Relaxed structures: Pm-3m TaIr3(100) on Fm-3m BaTe(100)

8 cells of TaIr3(100) on 5 of BaTe(100), with [01-1] along [01-3]; the film is strained by +1.0% and +1.0% in the plane and −0.5% along its normal. The learned potential PET-MAD placed the film on the substrate, for up to three pairs of terminations. DFT then relaxed up to 6 Å on each side of the interface, with the rest of the substrate held and the rest of the film rigid, and the same atoms of each slab alone.

The interface (30 Ba, 72 Ir, 24 Ta and 30 Te atoms), relaxed in r2SCAN+rVV10:
156
Lattice="4.9642 9.9285 0 -9.9285 4.9642 0 0 0 43.2" pbc="T T F"
Te -9.924 4.969 6.78
Te -4.959 4.969 6.78
Te 0.005 4.969 6.78
Te -4.959 9.933 6.78
Te 0.005 9.933 6.78
Ba -2.476 2.485 6.859
Ba -7.44 7.449 6.859
Ba -2.476 7.449 6.859
Ba 2.488 7.449 6.859
Ba -2.476 12.414 6.859
Te -2.478 2.489 10.281
Ba -9.922 4.97 10.26
Ba -4.958 4.97 10.26
Ba 0.006 4.97 10.26
Te -7.443 7.453 10.281
Te -2.478 7.453 10.281
Te 2.486 7.453 10.281
Ba -4.958 9.934 10.26
Ba 0.007 9.934 10.26
Te -2.478 12.417 10.281
Te 0 0 13.783
Ba -2.482 2.482 13.783
Te -4.964 4.964 13.783
Te 0 4.964 13.783
Ba -7.446 7.446 13.783
Ba -2.482 7.446 13.783
Ba 2.482 7.446 13.783
Te -4.964 9.928 13.783
Te 0 9.928 13.783
Ba -2.482 12.411 13.783
Ba 0 0 17.293
Te -2.482 2.482 17.293
Ba -4.964 4.964 17.293
Ba 0 4.964 17.293
Te -7.446 7.446 17.293
Te -2.482 7.446 17.293
Te 2.482 7.446 17.293
Ba -4.964 9.928 17.293
Ba 0 9.928 17.293
Te -2.482 12.411 17.293
Te 0.003 4.96 20.687
Ba -2.488 2.494 20.821
Te -4.985 4.963 20.758
Ba -7.46 7.434 20.821
Ba -2.463 7.45 20.82
Ba 2.493 7.425 20.82
Te -4.94 9.921 20.758
Te 0.005 9.947 20.758
Ba -2.48 12.406 20.757
Te -4.965 14.866 20.758
Ba 0.006 4.953 24.098
Ba -5.031 5.114 24.239
Ba -4.885 9.755 24.238
Ba 4.811 9.84 24.239
Ba 0.17 9.986 24.238
Te -2.522 2.685 24.393
Te 2.537 7.217 24.392
Te -7.658 7.386 24.397
Te -2.262 7.482 24.387
Te -2.47 12.395 25
Ir -3.038 1.784 26.9
Ir -5.542 3.095 26.899
Ir 0.665 3.101 26.889
Ir -1.833 4.298 26.89
Ir -8.06 4.356 26.899
Ir 1.863 5.598 26.89
Ir -0.634 6.797 26.891
Ir -6.75 6.86 26.9
Ir -3.148 8.001 26.9
Ir 3.067 8.111 26.9
Ir -1.838 10.505 26.9
Ir -4.357 11.766 26.899
Ir -0.603 0.635 26.998
Ir -4.298 5.566 26.997
Ir -5.6 9.295 26.998
Ir 0.633 9.262 26.998
Ta -1.218 2.496 28.678
Ir 0.015 4.947 28.74
Ta -6.191 4.953 28.668
Ta -2.437 6.181 28.678
Ta 1.247 7.401 28.679
Ta -7.461 8.68 28.679
Ta -3.707 9.908 28.669
Ta 0.019 11.155 28.669
Ta -4.954 13.635 28.669
Ir -3.718 3.654 28.766
Ir -8.619 6.181 28.766
Ir -4.949 7.43 28.79
Ir -1.279 8.681 28.767
Ir 2.497 9.912 28.79
Ir -6.181 11.207 28.767
Ir -2.467 12.395 28.758
Ir -0.599 0.606 30.704
Ir -3.088 1.844 30.72
Ir -5.569 3.084 30.705
Ir 0.635 3.091 30.703
Ir -8.049 4.328 30.704
Ir -1.842 4.329 30.703
Ir -4.327 5.562 30.704
Ir 1.872 5.568 30.703
Ir -6.809 6.809 30.72
Ir -0.605 6.805 30.703
Ir -3.089 8.052 30.72
Ir 3.119 8.052 30.72
Ir -5.572 9.298 30.704
Ir 0.63 9.29 30.704
Ir -1.849 10.533 30.705
Ir -4.329 11.777 30.705
Ta -1.227 2.467 32.569
Ir -3.708 3.707 32.621
Ta -6.191 4.949 32.569
Ir 0.016 4.947 32.621
Ir -8.672 6.189 32.621
Ta -2.468 6.19 32.569
Ir -4.949 7.43 32.621
Ta 1.255 7.431 32.569
Ta -7.432 8.672 32.569
Ir -1.226 8.671 32.621
Ta -3.709 9.913 32.569
Ir 2.498 9.912 32.621
Ir -6.19 11.153 32.621
Ta 0.014 11.154 32.569
Ir -2.467 12.394 32.621
Ta -4.95 13.636 32.569
Ir -0.603 0.603 34.577
Ir -3.086 1.846 34.574
Ir -5.567 3.085 34.577
Ir 0.637 3.087 34.574
Ir -8.05 4.328 34.574
Ir -1.844 4.326 34.577
Ir -4.327 5.569 34.574
Ir 1.88 5.567 34.577
Ir -6.808 6.808 34.577
Ir -0.604 6.81 34.574
Ir -3.085 8.049 34.577
Ir 3.119 8.051 34.574
Ir -5.568 9.292 34.574
Ir 0.639 9.29 34.577
Ir -1.845 10.533 34.574
Ir -4.326 11.772 34.577
Ta -1.224 2.467 36.419
Ir -3.703 3.705 36.441
Ta -6.188 4.95 36.419
Ir 0.02 4.946 36.441
Ir -8.667 6.187 36.441
Ta -2.465 6.191 36.419
Ir -4.944 7.428 36.441
Ta 1.258 7.432 36.419
Ta -7.429 8.673 36.419
Ir -1.221 8.669 36.441
Ta -3.706 9.914 36.419
Ir 2.503 9.91 36.441
Ir -6.185 11.151 36.441
Ta 0.017 11.155 36.419
Ir -2.462 12.392 36.441
Ta -4.947 13.637 36.419

The strained slab of Pm-3m TaIr3(100) alone (72 Ir and 24 Ta atoms), relaxed in r2SCAN+rVV10:
96
Lattice="4.9642 9.9285 0 -9.9285 4.9642 0 0 0 23.04" pbc="T T F"
Ir -0.604 0.607 6.769
Ir -3.086 1.848 6.769
Ir -5.568 3.089 6.769
Ir 0.637 3.089 6.769
Ir -8.05 4.33 6.769
Ir -1.845 4.33 6.769
Ir -4.327 5.571 6.769
Ir 1.878 5.571 6.769
Ir -6.809 6.812 6.769
Ir -0.604 6.812 6.769
Ir -3.086 8.053 6.769
Ir 3.119 8.053 6.769
Ir -5.568 9.294 6.769
Ir 0.637 9.294 6.769
Ir -1.845 10.535 6.769
Ir -4.327 11.776 6.769
Ta -1.225 2.469 8.496
Ta -6.189 4.951 8.496
Ta -2.466 6.192 8.496
Ta 1.257 7.433 8.496
Ta -7.43 8.674 8.496
Ta -3.707 9.915 8.496
Ta 0.016 11.156 8.496
Ta -4.948 13.638 8.496
Ir -3.707 3.71 8.61
Ir 0.017 4.951 8.61
Ir -8.671 6.192 8.61
Ir -4.948 7.433 8.61
Ir -1.224 8.674 8.61
Ir 2.499 9.915 8.61
Ir -6.189 11.156 8.61
Ir -2.466 12.397 8.61
Ir -0.604 0.607 10.537
Ir -3.086 1.848 10.537
Ir -5.568 3.089 10.537
Ir 0.637 3.089 10.537
Ir -8.05 4.33 10.537
Ir -1.845 4.33 10.537
Ir -4.327 5.571 10.537
Ir 1.878 5.571 10.537
Ir -6.809 6.812 10.537
Ir -0.604 6.812 10.537
Ir -3.086 8.053 10.537
Ir 3.119 8.053 10.537
Ir -5.568 9.294 10.537
Ir 0.637 9.294 10.537
Ir -1.845 10.535 10.537
Ir -4.327 11.776 10.537
Ta -1.225 2.469 12.403
Ta -6.189 4.951 12.403
Ta -2.466 6.192 12.403
Ta 1.257 7.434 12.403
Ta -7.431 8.675 12.403
Ta -3.707 9.916 12.403
Ta 0.016 11.157 12.403
Ta -4.949 13.639 12.403
Ir -3.706 3.709 12.455
Ir 0.017 4.95 12.455
Ir -8.671 6.191 12.455
Ir -4.947 7.432 12.455
Ir -1.224 8.673 12.455
Ir 2.499 9.914 12.455
Ir -6.188 11.155 12.455
Ir -2.465 12.396 12.455
Ir -0.601 0.605 14.411
Ir -3.085 1.849 14.408
Ir -5.565 3.087 14.411
Ir 0.638 3.09 14.408
Ir -8.049 4.331 14.408
Ir -1.842 4.328 14.411
Ir -4.326 5.572 14.408
Ir 1.881 5.569 14.411
Ir -6.806 6.81 14.411
Ir -0.603 6.813 14.408
Ir -3.083 8.051 14.411
Ir 3.12 8.054 14.408
Ir -5.567 9.295 14.408
Ir 0.64 9.292 14.411
Ir -1.844 10.536 14.408
Ir -4.324 11.774 14.411
Ta -1.222 2.47 16.253
Ir -3.701 3.707 16.275
Ir 0.022 4.948 16.275
Ta -6.187 4.952 16.253
Ir -8.666 6.189 16.275
Ta -2.464 6.193 16.253
Ir -4.942 7.43 16.275
Ta 1.26 7.434 16.253
Ta -7.428 8.675 16.253
Ir -1.219 8.671 16.275
Ta -3.705 9.916 16.253
Ir 2.504 9.912 16.275
Ir -6.184 11.153 16.275
Ta 0.019 11.157 16.253
Ir -2.46 12.395 16.275
Ta -4.946 13.639 16.253

The interface (30 Ba, 72 Ir, 24 Ta and 30 Te atoms), relaxed in r2SCAN+rVV10:
156
Lattice="4.9642 9.9285 0 -9.9285 4.9642 0 0 0 43.2" pbc="T T F"
Ba -2.476 2.485 6.735
Te -9.924 4.969 6.656
Te -4.959 4.969 6.656
Te 0.005 4.969 6.656
Ba -7.44 7.449 6.735
Ba -2.476 7.449 6.735
Ba 2.488 7.449 6.735
Te -4.959 9.933 6.656
Te 0.005 9.933 6.656
Ba -2.476 12.414 6.735
Ba -9.922 4.97 10.136
Ba -4.958 4.97 10.136
Ba 0.006 4.97 10.136
Ba -4.958 9.934 10.136
Ba 0.007 9.934 10.136
Te -2.478 2.489 10.157
Te -7.443 7.453 10.157
Te -2.478 7.453 10.157
Te 2.486 7.453 10.157
Te -2.478 12.417 10.157
Te 0 0 13.658
Ba -2.482 2.482 13.658
Te -4.964 4.964 13.658
Te 0 4.964 13.658
Ba -7.446 7.446 13.658
Ba -2.482 7.446 13.658
Ba 2.482 7.446 13.658
Te -4.964 9.928 13.658
Te 0 9.928 13.658
Ba -2.482 12.411 13.658
Ba 0 0 17.168
Te -2.482 2.482 17.168
Ba -4.964 4.964 17.168
Ba 0 4.964 17.168
Te -7.446 7.446 17.168
Te -2.482 7.446 17.168
Te 2.482 7.446 17.168
Ba -4.964 9.928 17.168
Ba 0 9.928 17.168
Te -2.482 12.411 17.168
Ba -2.476 2.487 20.605
Te -9.899 4.951 20.635
Te -4.986 4.983 20.635
Te 0.022 4.994 20.636
Te -0.01 9.906 20.634
Ba -2.484 7.449 20.724
Ba -7.445 7.452 20.714
Ba 2.489 7.452 20.714
Te -4.966 9.931 20.678
Ba -2.477 12.407 20.724
Te -2.457 2.49 23.925
Ba -0.024 0.122 24.117
Ba -4.91 4.834 24.12
Ba -0.12 4.943 24.124
Ba -4.969 9.935 24.105
Ba 0.135 9.984 24.115
Te -2.452 7.538 24.547
Te -2.541 12.429 24.536
Te -7.37 7.404 24.586
Te 2.455 7.4 24.571
Ta -2.453 2.513 26.88
Ir -2.432 8.797 26.948
Ir -3.773 12.45 26.947
Ta 1.298 3.679 27.04
Ta -7.406 4.991 27.049
Ir 2.514 6.142 26.956
Ta -3.606 6.249 27.029
Ir -6.082 7.468 26.958
Ta 0.04 7.469 27.049
Ta 3.683 8.694 27.038
Ta -1.223 11.282 27.029
Ir 0.005 1.215 27.052
Ir -4.901 3.805 27.056
Ir -1.149 4.961 27.057
Ir 1.224 9.983 27.052
Ta -4.923 9.954 27.171
Ir -0.583 3.11 28.891
Ir -3.046 4.372 28.892
Ir -5.537 5.633 28.88
Ir 0.679 5.601 28.881
Ir -8.011 6.832 28.857
Ir -1.803 6.872 28.856
Ir -4.285 8.076 28.873
Ir 1.879 8.074 28.858
Ir -6.802 9.316 28.876
Ir -0.603 9.345 28.876
Ir -3.047 10.595 28.871
Ir 3.122 10.576 28.888
Ir -5.565 11.832 28.874
Ir 0.657 11.834 28.889
Ir -1.845 13.078 28.858
Ir -4.317 14.279 28.878
Ir 0.036 1.263 30.825
Ir -4.925 3.755 30.825
Ir -1.197 4.99 30.826
Ir 2.519 6.232 30.836
Ir -6.166 7.471 30.835
Ir -2.441 8.716 30.834
Ir 1.274 9.958 30.824
Ir -3.686 12.44 30.834
Ta -2.445 2.509 30.87
Ta 1.274 3.746 30.875
Ta -7.409 4.991 30.875
Ta -3.682 6.227 30.875
Ta 0.037 7.474 30.875
Ta 3.758 8.72 30.874
Ta -4.926 9.955 30.879
Ta -1.198 11.199 30.874
Ir -0.583 3.13 32.745
Ir -3.064 4.37 32.747
Ir -5.547 5.612 32.745
Ir 0.66 5.611 32.747
Ir -8.028 6.853 32.747
Ir -1.824 6.853 32.745
Ir -4.305 8.094 32.747
Ir 1.899 8.095 32.745
Ir -6.788 9.336 32.745
Ir -0.581 9.335 32.747
Ir -3.065 10.577 32.745
Ir 3.142 10.576 32.747
Ir -5.546 11.817 32.747
Ir 0.658 11.818 32.745
Ir -1.823 13.058 32.747
Ir -4.306 14.3 32.745
Ir 0.038 1.266 34.708
Ir -4.926 3.748 34.708
Ir -1.203 4.989 34.708
Ir 2.52 6.23 34.708
Ir -6.168 7.471 34.708
Ir -2.444 8.712 34.708
Ir 1.279 9.953 34.708
Ir -3.685 12.435 34.708
Ta -2.443 2.51 34.757
Ta 1.28 3.751 34.757
Ta -7.408 4.992 34.757
Ta -3.684 6.233 34.757
Ta 0.039 7.474 34.757
Ta 3.762 8.715 34.757
Ta -4.926 9.956 34.757
Ta -1.202 11.197 34.757
Ir -0.579 3.127 36.518
Ir -3.063 4.37 36.519
Ir -5.543 5.609 36.518
Ir 0.66 5.611 36.519
Ir -8.027 6.852 36.519
Ir -1.82 6.851 36.518
Ir -4.304 8.093 36.519
Ir 1.903 8.091 36.518
Ir -6.784 9.333 36.518
Ir -0.581 9.334 36.519
Ir -3.061 10.574 36.518
Ir 3.143 10.575 36.519
Ir -5.545 11.816 36.519
Ir 0.662 11.815 36.518
Ir -1.822 13.057 36.519
Ir -4.302 14.297 36.518

The strained slab of Pm-3m TaIr3(100) alone (72 Ir and 24 Ta atoms), relaxed in r2SCAN+rVV10:
96
Lattice="4.9642 9.9285 0 -9.9285 4.9642 0 0 0 23.04" pbc="T T F"
Ir 0.037 1.27 6.788
Ta -2.445 2.514 6.807
Ir -4.928 3.752 6.788
Ta 1.278 3.755 6.807
Ta -7.409 4.997 6.807
Ir -1.204 4.993 6.788
Ta -3.686 6.238 6.807
Ir 2.519 6.234 6.788
Ir -6.169 7.475 6.788
Ta 0.037 7.478 6.807
Ir -2.445 8.716 6.788
Ta 3.76 8.72 6.807
Ta -4.927 9.961 6.807
Ir 1.278 9.957 6.787
Ta -1.204 11.202 6.807
Ir -3.687 12.439 6.788
Ir -0.584 3.132 8.638
Ir -3.066 4.374 8.638
Ir -5.548 5.615 8.638
Ir 0.657 5.615 8.638
Ir -8.031 6.856 8.638
Ir -1.825 6.856 8.638
Ir -4.307 8.097 8.638
Ir 1.898 8.097 8.638
Ir -6.789 9.338 8.638
Ir -0.584 9.338 8.638
Ir -3.066 10.579 8.638
Ir 3.139 10.579 8.638
Ir -5.548 11.82 8.638
Ir 0.657 11.82 8.638
Ir -1.825 13.061 8.638
Ir -4.307 14.302 8.638
Ir 0.037 1.272 10.585
Ta -2.445 2.514 10.643
Ir -4.928 3.754 10.585
Ta 1.278 3.754 10.643
Ta -7.41 4.995 10.643
Ir -1.204 4.995 10.585
Ta -3.686 6.237 10.644
Ir 2.519 6.236 10.585
Ir -6.168 7.477 10.585
Ta 0.037 7.478 10.643
Ir -2.445 8.718 10.585
Ta 3.76 8.719 10.643
Ta -4.927 9.96 10.643
Ir 1.278 9.959 10.585
Ta -1.204 11.201 10.643
Ir -3.687 12.441 10.585
Ir -0.585 3.134 12.504
Ir -3.065 4.374 12.506
Ir -5.549 5.616 12.504
Ir 0.658 5.615 12.506
Ir -8.03 6.856 12.506
Ir -1.826 6.857 12.504
Ir -4.306 8.097 12.506
Ir 1.897 8.098 12.504
Ir -6.79 9.339 12.504
Ir -0.583 9.338 12.506
Ir -3.067 10.58 12.504
Ir 3.14 10.579 12.506
Ir -5.548 11.82 12.506
Ir 0.656 11.821 12.504
Ir -1.824 13.061 12.506
Ir -4.308 14.303 12.504
Ir 0.036 1.269 14.467
Ta -2.445 2.513 14.516
Ir -4.928 3.752 14.467
Ta 1.278 3.754 14.516
Ta -7.409 4.995 14.516
Ir -1.205 4.993 14.467
Ta -3.686 6.236 14.516
Ir 2.518 6.234 14.467
Ir -6.169 7.475 14.467
Ta 0.037 7.477 14.516
Ir -2.446 8.716 14.467
Ta 3.76 8.719 14.516
Ta -4.927 9.96 14.516
Ir 1.277 9.957 14.467
Ta -1.204 11.201 14.516
Ir -3.687 12.439 14.467
Ir -0.581 3.131 16.277
Ir -3.064 4.374 16.278
Ir -5.545 5.613 16.277
Ir 0.659 5.615 16.278
Ir -8.029 6.856 16.278
Ir -1.822 6.854 16.277
Ir -4.305 8.097 16.278
Ir 1.901 8.095 16.277
Ir -6.786 9.336 16.277
Ir -0.582 9.338 16.278
Ir -3.063 10.577 16.277
Ir 3.141 10.579 16.278
Ir -5.546 11.82 16.278
Ir 0.66 11.818 16.277
Ir -1.823 13.061 16.278
Ir -4.304 14.3 16.277
